Relaxed crystal structures

ThO2 (Pnma), relaxed in HSE06:
{"group": "Pnma", "cell": {"a": 6.13, "b": 3.752, "c": 7.086}, "sites": [["Th", "4c", 0.2484, 0.25, 0.0996], ["O", "4c", 0.0171, 0.25, 0.8427], ["O", "4c", 0.1377, 0.25, 0.4239]]}

Th3O4NF (P3m1), relaxed in HSE06:
{"group": "P3m1", "cell": {"a": 3.957, "c": 9.811}, "sites": [["Th", "1a", 0, 0, 0], ["Th", "1b", "1/3", "2/3", 0.3134], ["Th", "1c", "2/3", "1/3", 0.6408], ["N", "1b", "1/3", "2/3", 0.0645], ["O", "1a", 0, 0, 0.2405], ["O", "1c", "2/3", "1/3", 0.4027], ["O", "1b", "1/3", "2/3", 0.5658], ["O", "1a", 0, 0, 0.7352], ["F", "1c", "2/3", "1/3", 0.8923]]}

Th3O4NF (Imm2), relaxed in HSE06:
{"group": "Imm2", "cell": {"a": 3.968, "b": 11.905, "c": 5.638}, "sites": [["Th", "2a", 0, 0, 0.018], ["Th", "4d", 0, 0.3295, 0.9711], ["N", "2b", 0, 0.5, 0.7425], ["F", "2b", 0, 0.5, 0.2392], ["O", "4d", 0, 0.1726, 0.2359], ["O", "4d", 0, 0.1613, 0.7352]]}
